Relaxed structures from a DFT study of an O vacancy near the interface of amorphous HfO2 on amorphous InGa3Zn2O8

They can include metastable forms and reference structures, such as a clean host or a free molecule. Learned potentials proposed many of the starting structures, and made any amorphous part.

A periodic cell (Ga30Hf40In10O159Zn20, charge +2), relaxed in r2SCAN:
259
Lattice="11 0 0 0 11 0 0 0 25.96" pbc="T T T"
Ga 0.869 4.803 0.231
O 0.635 1.301 0.389
Ga 1.822 9.32 0.56
O 4.522 5.703 0.714
O 4.28 10.972 0.659
O 0.6 7.966 0.773
O 3.475 8.437 0.905
Zn 4.758 1.871 1.01
O 10.268 5.794 0.961
In 9.715 2.432 1.104
O 7.681 9.933 1.319
Zn 7.269 0.83 1.727
O 1.84 5.482 1.704
O 7.185 5.86 1.715
Zn 7.087 7.954 1.802
In 9.774 9.816 1.838
O 1.016 10.327 1.932
Ga 1.394 1.282 2.136
O 6.214 2.613 2.144
Zn 5.716 4.566 2.099
Ga 4.501 9.765 2.1
O 3.15 2.013 2.189
Ga 0.505 6.756 2.277
O 9.065 7.779 2.327
O 0.579 3.031 2.373
O 9.315 0.852 2.471
Ga 8.894 5.588 2.546
In 3.462 6.764 2.464
O 8.877 3.706 2.571
Zn 2.649 3.826 2.722
O 5.231 8.072 2.858
O 5.763 0.052 2.993
O 1.698 7.852 3.158
O 4.244 4.917 3.387
O 3.332 10.158 3.474
Zn 7.532 2.851 3.646
O 10.585 5.786 3.571
Zn 4.041 0.997 3.72
Ga 1.491 9.659 3.732
Ga 0.173 4.064 3.886
O 10.287 9.654 4.002
O 1.16 0.76 4.053
O 8.162 6.064 4.293
In 10.068 0.809 4.503
In 9.05 7.96 4.492
Ga 6.737 10.667 4.489
O 1.905 4.257 4.58
Ga 5.437 7.9 4.714
O 7.091 8.901 4.698
O 8 1.013 4.933
O 3.458 6.92 4.887
O 10.249 2.968 5.038
O 6.598 3.571 5.122
Ga 3.46 5.072 5.173
O 3.676 1.988 5.266
Ga 7.196 5.212 5.558
O 1.605 9.35 5.595
O 5.875 6.457 5.727
O 5.861 0.277 5.991
In 1.876 1.302 6.004
Ga 2.744 8.058 6.123
Zn 5.045 2.922 6.176
O 4.556 8.734 6.344
O 10.791 0.367 6.549
O 9.702 7.944 6.471
Zn 10.989 9.362 6.661
Ga 7.438 1.177 6.766
Ga 10.423 3.428 6.803
O 4.062 4.552 6.857
Ga 4.708 10.43 7.111
O 1.03 2.683 7.337
O 7.9 5.239 7.296
O 10.503 5.182 7.278
O 3.006 0.084 7.396
Zn 5.621 7.275 7.409
O 6.284 2.368 7.602
O 9.061 2.359 7.578
Ga 9.098 6.647 7.62
O 2.006 7.486 7.712
O 8.282 10.817 7.79
Ga 9.916 0.666 8.209
Zn 0.91 5.928 8.224
O 7.35 7.696 8.263
O 5.722 10.462 8.639
In 7.671 3.652 8.69
O 0.366 9.895 8.654
Ga 4.206 4.718 8.775
Ga 7.41 9.487 8.839
O 4.518 6.701 8.895
Ga 2.167 10.411 8.893
Zn 1.746 2.704 9.04
Zn 5.439 1.584 9.204
O 3.746 2.939 9.196
O 10.178 6.936 9.208
Ga 2.814 7.454 9.446
O 6 4.674 9.632
O 2.328 5.538 9.581
O 3.425 9.236 9.563
O 1.953 0.831 10.008
O 9.93 1.075 10.046
Ga 10.699 8.731 9.973
O 7.162 2.097 10.111
O 8.934 9.371 10.081
In 6.318 6.718 10.168
O 8.846 4.216 10.476
O 6.411 8.938 10.513
O 1.3 7.917 10.624
Ga 4.821 9.968 10.646
Ga 9.544 5.928 10.691
O 4.829 0.791 10.843
O 1.095 3.218 10.78
Ga 8.336 1.038 11.017
Zn 0.497 0.513 11.173
In 3.294 2.098 11.237
O 8.138 6.921 11.213
Ga 1.793 4.923 11.343
Zn 7.179 3.546 11.57
Ga 7.959 8.845 11.635
O 3.446 4.128 11.744
O 10.982 5.435 11.71
O 5.071 6.76 11.855
O 0.018 9.663 11.883
In 10.257 3.239 12.022
O 8.003 10.725 12.277
O 4.431 9.451 12.366
O 8.301 2.18 12.547
Ga 4.703 5.146 12.51
Ga 1.058 8.136 12.528
O 10.912 1.35 12.864
O 2.055 6.446 12.855
O 2.724 1.082 12.969
O 6.133 4.118 13.002
Zn 5.63 8.161 13.151
Zn 10.014 10.578 13.237
O 7.511 8.411 13.347
O 1.143 3.752 13.419
O 10.557 7.449 13.544
Zn 3.391 10.346 13.594
O 9.543 4.429 13.695
Hf 0.266 5.552 13.941
Hf 7.45 0.854 14.14
O 2.026 8.773 14.082
Hf 1.472 1.974 14.2
O 4.216 5.323 14.351
Zn 8.916 7.787 14.436
O 5.734 2.01 14.705
Hf 3.162 7.05 14.657
O 9.015 10.755 14.847
Hf 5.54 4.008 15.044
O 4.932 7.996 14.961
O 0.699 0.261 15.301
O 6.198 10.618 15.301
O 8.472 2.175 15.364
O 1.734 5.791 15.383
O 3.04 2.414 15.507
O 3.368 10.566 15.532
Hf 8.918 4.176 15.601
O 7.142 5.088 15.583
O 10.325 5.62 15.868
O 0.244 2.731 16.014
Hf 4.691 0.936 16.14
O 8.016 7.875 16.104
Hf 1.581 9.615 16.141
Hf 9.983 1.005 16.221
Hf 6.189 8.83 16.415
O 2.7 7.75 16.598
O -0.001 8.197 16.597
O 5.329 3.83 17.028
Hf 0.839 6.424 17.087
Hf 1.98 2.882 17.218
O 5.513 7.141 17.537
O 10.129 10.424 17.519
O 6.022 1.154 17.643
O 8.583 4.277 17.594
Hf 9.155 8.507 17.716
Hf 6.871 5.6 17.796
O 3.552 1.758 17.909
O 2.032 4.724 17.933
O 7.506 9.645 17.911
O 4.964 9.672 17.905
O 2.191 10.056 17.92
O 9.477 1.829 18.011
Hf 3.704 8.059 18.427
O 1.046 1.701 18.538
O 8.251 6.822 18.636
O 10.764 5.621 18.736
Hf 5.334 2.778 18.834
O 1.651 7.456 18.938
Hf 10.019 3.604 18.959
Hf 10.098 0.373 19.322
Hf 6.442 10.885 19.256
Hf 2.711 0.425 19.373
O 6.095 4.719 19.375
O 10.17 8.363 19.498
O 3.803 6.352 19.609
O 6.96 2.037 19.838
Hf 1.769 5.561 19.917
O 4.663 0.871 20.012
O 3.278 9.35 20.098
O 8.386 10.737 20.136
O 8.81 4.467 20.201
O 0.815 10.724 20.199
O 0.714 3.851 20.302
O 4.2 3.387 20.418
Hf 9.462 6.457 20.391
O 9.863 2.049 20.531
Hf 0.977 8.717 20.536
O 6.162 9.694 20.965
O 2.371 1.588 21.128
Hf 4.734 5.269 21.17
O 0.413 6.705 21.197
O 8.086 7.623 21.288
Hf 7.637 3.175 21.357
Hf 0.571 2.272 21.589
O 2.65 5.525 21.726
Hf 8.128 9.561 21.832
Hf 4.385 8.993 21.892
O 10.307 9.419 21.909
Hf 4.214 1.97 22.028
O 6.637 4.835 21.953
O 5.303 7.123 21.978
O 2.282 8.357 22.143
O 9.147 5.613 22.391
O 6.235 2.094 22.518
O 4.209 10.92 22.518
O 4.247 3.939 22.895
Hf 7.259 6.599 22.922
O 8.704 2.772 23.011
O 0.486 3.47 23.146
Hf 1.63 6.678 23.092
O 0.44 0.899 23.239
O 7.25 8.617 23.495
O 8.705 10.689 23.49
Hf 10.695 10.097 23.748
Hf 9.63 4.388 23.931
O 0.307 8.131 23.934
O 3.171 1.679 24.018
O 4.298 8.881 24.012
Hf 7.101 2.156 24.447
O 5.82 5.92 24.447
O 3.122 6.326 24.379
O 0.325 5.743 24.535
Hf 3.92 10.821 24.564
O 6.074 0.248 24.671
Hf 1.269 2.155 24.688
O 8.543 6.412 24.672
Hf 4.148 4.441 24.796
O 1.913 10.236 24.939
O 8.027 3.868 25.135
Hf 7.509 9.916 25.158
O 5.411 2.953 25.402
Hf 10.2 7.318 25.411
Hf 4.659 7.414 25.365
O 10.675 3.458 25.535
O 2.337 3.792 25.487
O 9.624 9.365 25.52
Zn 7.2 5.454 25.824
O 8.205 1.212 25.889
O 6.327 8.326 25.948

A periodic cell (Ga30Hf40In10O159Zn20), relaxed in r2SCAN:
259
Lattice="11 0 0 0 11 0 0 0 25.96" pbc="T T T"
Ga 0.885 4.791 0.237
O 0.668 1.294 0.352
Ga 1.845 9.31 0.549
O 4.29 10.971 0.627
O 4.534 5.694 0.671
O 0.672 7.913 0.719
O 10.291 5.779 0.931
O 3.502 8.44 0.88
Zn 4.78 1.865 1.02
In 9.721 2.442 1.097
O 7.701 9.932 1.303
Zn 7.298 0.832 1.743
O 1.863 5.478 1.693
O 7.19 5.87 1.702
Zn 7.103 7.962 1.806
In 9.789 9.821 1.844
O 1.018 10.318 1.893
Ga 1.4 1.284 2.12
O 6.247 2.606 2.116
Zn 5.761 4.554 2.147
Ga 4.519 9.77 2.09
O 3.158 2.014 2.163
O 0.577 3.039 2.334
Ga 0.517 6.752 2.264
O 9.099 7.769 2.293
O 9.322 0.861 2.453
O 8.864 3.714 2.543
In 3.471 6.771 2.481
Ga 8.896 5.591 2.552
Zn 2.68 3.823 2.716
O 5.245 8.073 2.837
O 5.764 0.052 2.972
O 1.698 7.866 3.129
O 4.263 4.924 3.368
O 3.325 10.162 3.437
O 10.594 5.779 3.548
Zn 4.036 0.991 3.721
Zn 7.566 2.819 3.665
Ga 1.484 9.671 3.722
Ga 0.187 4.056 3.876
O 1.166 0.767 4.016
O 10.309 9.655 3.979
O 8.161 6.071 4.28
In 10.073 0.81 4.51
O 1.92 4.258 4.543
In 9.065 7.964 4.49
Ga 6.739 10.679 4.484
Ga 5.453 7.918 4.708
O 7.109 8.909 4.657
O 7.995 1.038 4.917
O 3.446 6.917 4.864
O 10.228 2.98 5.014
O 6.566 3.593 5.073
O 3.68 2.002 5.247
Ga 3.472 5.071 5.171
Ga 7.189 5.213 5.55
O 1.61 9.359 5.579
O 5.873 6.469 5.718
O 5.868 0.268 5.995
In 1.88 1.315 6.005
Ga 2.743 8.06 6.112
Zn 5.05 2.925 6.175
O 4.555 8.736 6.331
O 10.801 0.385 6.544
O 9.702 7.959 6.47
Zn 10.995 9.375 6.66
Ga 7.446 1.176 6.774
Ga 10.4 3.438 6.791
O 4.065 4.558 6.854
Ga 4.703 10.428 7.117
O 10.479 5.208 7.224
O 1.039 2.746 7.299
O 7.87 5.232 7.293
O 3.003 0.095 7.405
Zn 5.62 7.274 7.414
O 6.28 2.366 7.602
O 9.059 2.362 7.592
Ga 9.078 6.645 7.603
O 1.983 7.496 7.695
O 8.287 10.815 7.804
Ga 9.922 0.666 8.227
Zn 0.903 5.913 8.179
O 7.358 7.697 8.265
O 5.718 10.451 8.65
In 7.652 3.655 8.713
O 0.328 9.917 8.662
Ga 4.194 4.716 8.777
O 4.51 6.705 8.902
Ga 7.403 9.484 8.852
Ga 2.146 10.428 8.898
Zn 1.709 2.712 9.023
Zn 5.421 1.571 9.197
O 3.72 2.932 9.18
O 10.146 6.925 9.204
Ga 2.794 7.46 9.424
O 2.301 5.554 9.565
O 3.394 9.239 9.568
O 5.971 4.659 9.665
Ga 10.655 8.699 9.931
O 1.906 0.845 10.02
O 9.883 1.099 10.087
O 7.121 2.104 10.14
O 8.92 9.408 10.144
In 6.323 6.698 10.174
O 8.794 4.221 10.533
O 6.378 8.894 10.519
O 1.257 7.934 10.615
Ga 4.807 9.949 10.641
Ga 9.512 5.935 10.702
O 4.787 0.767 10.83
O 1.066 3.248 10.765
Ga 8.269 0.985 11.018
Zn 0.436 0.497 11.171
In 3.278 2.109 11.203
Ga 1.776 4.947 11.319
O 8.133 6.949 11.252
Zn 7.128 3.493 11.631
O 3.419 4.142 11.724
O 10.96 5.448 11.719
Ga 7.913 8.875 11.675
O 5.138 6.678 11.911
In 10.23 3.22 11.973
O 0.051 9.705 11.983
O 7.675 10.745 12.247
O 4.372 9.389 12.354
Ga 4.726 5.066 12.534
Ga 1.054 8.14 12.509
O 8.333 2.132 12.562
O 2.035 6.459 12.836
O 0.002 1.424 12.897
O 2.818 1.152 13.004
O 5.993 3.871 13.098
Zn 5.609 8.133 13.137
O 1.155 3.785 13.431
O 7.483 8.412 13.394
Zn 3.378 10.375 13.545
Zn 10.414 10.596 13.526
O 10.579 7.465 13.582
O 9.478 4.444 13.661
Hf 0.207 5.539 13.922
Hf 7.476 0.819 14.075
O 2.026 8.766 14.092
Hf 1.551 2.052 14.202
O 4.165 5.297 14.34
Zn 8.941 7.846 14.414
Hf 3.127 7.007 14.613
O 9.009 10.754 14.817
O 5.78 1.845 14.868
O 4.909 7.939 14.955
Hf 5.209 3.782 15.136
O 0.624 0.137 15.175
O 8.548 2.203 15.335
O 6.278 10.454 15.278
O 1.683 5.789 15.359
O 3.192 2.733 15.464
Hf 8.713 4.228 15.517
O 3.251 10.688 15.475
O 6.9 4.993 15.612
O 10.276 5.541 15.865
O 0.466 2.571 16.029
O 8.068 7.797 16.113
Hf 1.589 9.573 16.105
Hf 10.002 1.023 16.182
Hf 4.863 0.587 16.263
Hf 6.22 8.687 16.347
O 2.674 7.724 16.571
O 10.973 8.185 16.61
Hf 0.793 6.4 17.052
Hf 2.114 2.874 17.224
O 5.258 3.865 17.156
O 10.065 10.433 17.5
O 8.537 4.266 17.553
O 5.499 7.143 17.588
O 4.877 9.737 17.577
O 6.174 1.137 17.708
Hf 9.126 8.483 17.749
Hf 6.813 5.534 17.801
O 3.639 1.662 17.869
O 2.024 4.721 17.915
O 2.205 10.002 17.907
O 9.575 1.867 17.971
O 7.441 9.555 17.973
Hf 3.685 8.073 18.378
O 1.153 1.64 18.547
O 8.229 6.784 18.644
O 10.755 5.626 18.719
Hf 5.371 2.729 18.868
Hf 10.029 3.634 18.921
O 1.658 7.458 18.93
Hf 10.211 0.405 19.277
Hf 6.588 10.928 19.329
Hf 2.767 0.389 19.357
O 6.131 4.675 19.439
O 10.166 8.332 19.506
O 3.803 6.333 19.584
O 7.038 2.025 19.882
Hf 1.791 5.569 19.893
O 4.736 0.858 20.003
O 3.426 9.346 20.038
O 8.506 10.739 20.134
O 8.819 4.454 20.173
O 0.872 10.678 20.183
O 0.745 3.848 20.252
O 4.206 3.363 20.416
Hf 9.454 6.438 20.38
O 9.926 2.052 20.498
Hf 0.956 8.684 20.542
O 6.248 9.719 20.994
O 2.411 1.559 21.109
Hf 4.742 5.258 21.163
O 0.416 6.678 21.19
O 8.12 7.62 21.296
Hf 7.66 3.208 21.382
Hf 0.62 2.285 21.562
O 2.662 5.506 21.706
Hf 8.208 9.556 21.848
O 5.336 7.121 21.946
Hf 4.438 8.988 21.873
O 10.369 9.394 21.917
Hf 4.234 1.968 22.043
O 6.637 4.838 21.979
O 2.326 8.335 22.08
O 9.14 5.572 22.365
O 6.252 2.099 22.514
O 4.235 10.912 22.498
O 4.26 3.94 22.891
Hf 7.282 6.597 22.927
O 8.725 2.767 23.014
O 0.506 3.477 23.116
Hf 1.66 6.664 23.082
O 0.474 0.902 23.208
O 7.311 8.617 23.493
O 8.772 10.686 23.485
Hf 10.768 10.091 23.765
Hf 9.646 4.39 23.937
O 0.351 8.116 23.917
O 3.19 1.664 23.997
O 4.323 8.868 23.988
O 3.157 6.331 24.346
Hf 7.112 2.146 24.448
O 5.855 5.928 24.431
O 0.347 5.729 24.507
O 6.093 0.231 24.634
Hf 3.939 10.804 24.55
Hf 1.289 2.16 24.667
O 8.58 6.378 24.651
Hf 4.173 4.448 24.808
O 1.916 10.21 24.902
O 8.05 3.85 25.145
Hf 7.549 9.932 25.159
O 5.425 2.94 25.377
Hf 10.233 7.311 25.404
Hf 4.688 7.414 25.372
O 10.697 3.445 25.512
O 2.354 3.795 25.459
O 9.669 9.353 25.503
Zn 7.219 5.442 25.824
O 8.221 1.175 25.852
O 6.358 8.331 25.923

A periodic cell (Ga30Hf40In10O159Zn20), relaxed in r2SCAN:
259
Lattice="11 0 0 0 11 0 0 0 25.96" pbc="T T T"
Ga 0.844 4.774 0.248
O 0.636 1.275 0.359
Ga 1.829 9.283 0.54
O 4.441 5.764 0.597
O 4.302 10.982 0.64
O 0.628 7.906 0.738
O 3.502 8.447 0.85
Zn 4.819 1.881 1.048
O 10.262 5.762 0.959
In 9.709 2.398 1.087
O 7.682 9.924 1.312
Zn 7.288 0.794 1.748
O 1.846 5.447 1.691
O 7.133 5.762 1.776
Zn 7.07 7.909 1.809
In 9.776 9.8 1.826
O 1.025 10.298 1.897
Ga 1.411 1.255 2.111
Ga 4.511 9.739 2.069
O 3.169 1.994 2.159
O 6.331 2.494 2.183
O 0.597 3.011 2.332
Ga 0.553 6.736 2.275
O 9.043 7.745 2.257
In 3.516 6.712 2.393
O 9.331 0.841 2.481
Ga 8.913 5.595 2.52
O 8.95 3.705 2.572
Zn 2.645 3.789 2.719
Zn 5.972 4.382 2.675
O 5.239 8.038 2.83
O 5.756 10.986 2.99
O 1.768 7.834 3.101
O 4.226 4.889 3.374
O 3.337 10.132 3.437
O 10.611 5.793 3.558
Zn 4.059 0.956 3.695
Zn 7.802 2.685 3.742
Ga 1.518 9.624 3.708
Ga 0.141 4.035 3.846
O 10.327 9.604 3.949
O 1.194 0.741 4.019
O 8.197 6.069 4.263
In 10.122 0.739 4.525
In 9.078 7.947 4.481
Ga 6.747 10.636 4.481
O 1.877 4.217 4.558
Ga 5.435 7.89 4.697
O 7.112 8.87 4.661
O 6.52 3.7 4.797
O 8.028 0.995 4.93
O 3.456 6.893 4.891
O 10.198 2.95 5.006
O 3.724 1.979 5.218
Ga 3.416 5.052 5.167
Ga 7.218 5.222 5.517
O 1.621 9.318 5.569
O 5.896 6.457 5.711
O 5.903 0.236 6
In 1.932 1.287 5.989
Zn 5.112 2.94 6.071
Ga 2.766 8.041 6.131
O 4.577 8.717 6.337
O 10.845 0.341 6.547
O 9.727 7.939 6.463
Zn 0.038 9.329 6.694
Ga 7.474 1.112 6.792
Ga 10.457 3.41 6.777
O 4.091 4.519 6.821
Ga 4.739 10.403 7.125
O 7.911 5.211 7.237
O 10.513 5.176 7.236
O 1.091 2.712 7.284
O 3.038 0.068 7.403
Zn 5.651 7.263 7.403
O 6.333 2.4 7.501
O 9.114 2.324 7.571
Ga 9.118 6.628 7.602
O 2.022 7.507 7.732
O 8.336 10.769 7.795
Ga 9.966 0.637 8.22
Zn 0.93 5.925 8.174
O 7.379 7.663 8.274
In 7.727 3.644 8.645
O 5.766 10.469 8.649
Ga 4.228 4.686 8.734
O 0.395 9.885 8.674
O 4.538 6.666 8.882
Ga 7.45 9.456 8.859
Ga 2.204 10.388 8.907
Zn 1.751 2.635 9.017
Zn 5.444 1.588 9.14
O 3.763 2.912 9.198
O 10.21 6.917 9.2
O 2.336 5.507 9.539
Ga 2.846 7.437 9.465
O 6.027 4.63 9.639
O 3.472 9.225 9.595
O 1.985 0.813 10.027
O 7.187 2.055 10.016
Ga 10.738 8.699 9.984
O 9.935 1.048 10.064
O 8.968 9.328 10.114
In 6.33 6.686 10.17
O 8.869 4.205 10.466
O 6.437 8.913 10.528
O 1.017 3.169 10.737
Ga 9.563 5.92 10.676
O 1.345 7.907 10.655
Ga 4.867 9.977 10.663
O 4.897 0.807 10.842
Ga 8.32 1.01 10.994
Zn 0.502 0.513 11.181
In 3.34 2.07 11.238
Ga 1.738 4.84 11.224
O 8.146 6.883 11.242
Zn 7.091 3.519 11.44
O 0.025 5.468 11.706
Ga 7.983 8.791 11.655
O 3.372 4.117 11.769
O 5.026 6.805 11.833
O 0.062 9.671 11.913
In 10.187 3.229 12.006
O 8.009 10.693 12.275
O 4.514 9.532 12.417
O 8.209 2.179 12.506
Ga 4.618 5.195 12.476
Ga 1.093 8.166 12.562
O 2.666 1.059 12.949
O 10.817 1.33 12.873
O 6.096 4.177 12.873
O 2.091 6.512 12.942
Zn 5.642 8.162 13.158
Zn 9.97 10.522 13.231
O 1.103 3.739 13.421
O 7.53 8.386 13.386
O 10.571 7.476 13.571
Zn 3.437 10.374 13.65
O 9.551 4.466 13.679
Hf 0.317 5.58 13.918
Hf 7.408 0.81 14.079
Hf 1.39 1.94 14.144
O 2.062 8.825 14.137
O 5.676 1.973 14.447
O 4.28 5.348 14.363
Zn 8.91 7.715 14.486
Hf 3.186 7.058 14.695
Hf 5.639 3.981 14.894
O 8.984 10.717 14.859
O 4.942 8.047 14.977
O 8.376 2.143 15.335
O 6.175 10.667 15.33
O 0.656 0.316 15.376
O 1.769 5.781 15.413
O 2.835 2.364 15.51
Hf 9.084 4.072 15.591
O 7.2 4.973 15.614
O 3.383 10.661 15.59
O 10.349 5.684 15.824
O 0.008 2.817 16.028
Hf 4.689 1.139 16.083
Hf 9.886 0.984 16.236
O 7.969 7.781 16.181
Hf 1.617 9.679 16.15
Hf 6.169 8.891 16.45
O 2.71 7.775 16.636
O 0.007 8.232 16.604
O 5.078 3.299 16.683
Hf 0.839 6.452 17.078
Hf 1.887 2.88 17.213
O 5.509 7.122 17.504
O 10.13 10.44 17.549
O 8.744 4.36 17.551
Hf 7.074 5.752 17.636
O 5.941 1.065 17.654
Hf 9.191 8.549 17.72
O 2.016 4.713 17.94
O 7.531 9.692 17.887
O 2.134 10.133 17.948
O 3.426 1.785 17.979
O 9.329 1.8 18.033
O 4.995 9.573 18.041
O 0.849 1.804 18.546
Hf 3.743 7.98 18.456
Hf 5.327 2.765 18.741
O 10.786 5.648 18.747
O 8.317 6.89 18.681
Hf 10.034 3.571 18.934
O 6.181 4.597 18.884
O 1.674 7.456 18.953
Hf 10.072 0.388 19.339
Hf 6.425 10.87 19.287
Hf 2.713 0.427 19.411
O 10.195 8.418 19.496
O 3.812 6.291 19.658
O 6.932 2.008 19.818
Hf 1.737 5.559 19.91
O 4.645 0.854 20.032
O 3.245 9.343 20.109
O 8.805 4.463 20.168
O 8.372 10.726 20.162
O 0.811 10.787 20.245
O 0.666 3.878 20.33
O 4.363 3.433 20.43
Hf 9.479 6.436 20.406
Hf 0.987 8.747 20.536
O 9.81 2.058 20.557
O 6.159 9.69 21.007
O 2.381 1.695 21.094
O 0.404 6.734 21.194
Hf 7.632 3.159 21.315
Hf 4.625 5.283 21.324
O 8.1 7.614 21.288
Hf 0.547 2.27 21.585
O 2.568 5.482 21.749
O 6.616 4.859 21.814
Hf 8.144 9.544 21.847
Hf 4.364 9.015 21.901
O 10.322 9.421 21.915
Hf 4.224 1.988 22.026
O 5.281 7.142 22.016
O 2.261 8.359 22.161
O 9.134 5.595 22.388
O 6.23 2.107 22.512
O 4.172 10.944 22.505
O 4.22 3.947 22.936
Hf 7.268 6.578 22.921
O 8.663 2.792 23.012
O 0.456 3.46 23.142
Hf 1.583 6.68 23.108
O 0.447 0.888 23.219
O 7.295 8.58 23.513
O 8.718 10.676 23.492
Hf 10.708 10.085 23.762
O 0.254 8.106 23.94
O 3.16 1.683 24.016
Hf 9.597 4.382 23.962
O 4.3 8.916 23.992
O 3.129 6.343 24.302
Hf 7.095 2.137 24.445
O 5.844 5.888 24.415
O 0.301 5.729 24.546
O 6.073 0.232 24.632
Hf 3.908 10.837 24.573
Hf 1.259 2.153 24.671
O 8.526 6.328 24.689
Hf 4.131 4.45 24.876
O 1.898 10.207 24.913
O 8.026 3.82 25.188
Hf 7.515 9.921 25.169
Hf 4.679 7.418 25.311
O 5.41 2.947 25.405
Hf 10.159 7.297 25.438
O 10.664 3.432 25.523
O 2.314 3.787 25.484
O 9.627 9.352 25.526
O 8.217 1.155 25.845
Zn 7.114 5.365 25.886
O 6.348 8.303 25.941
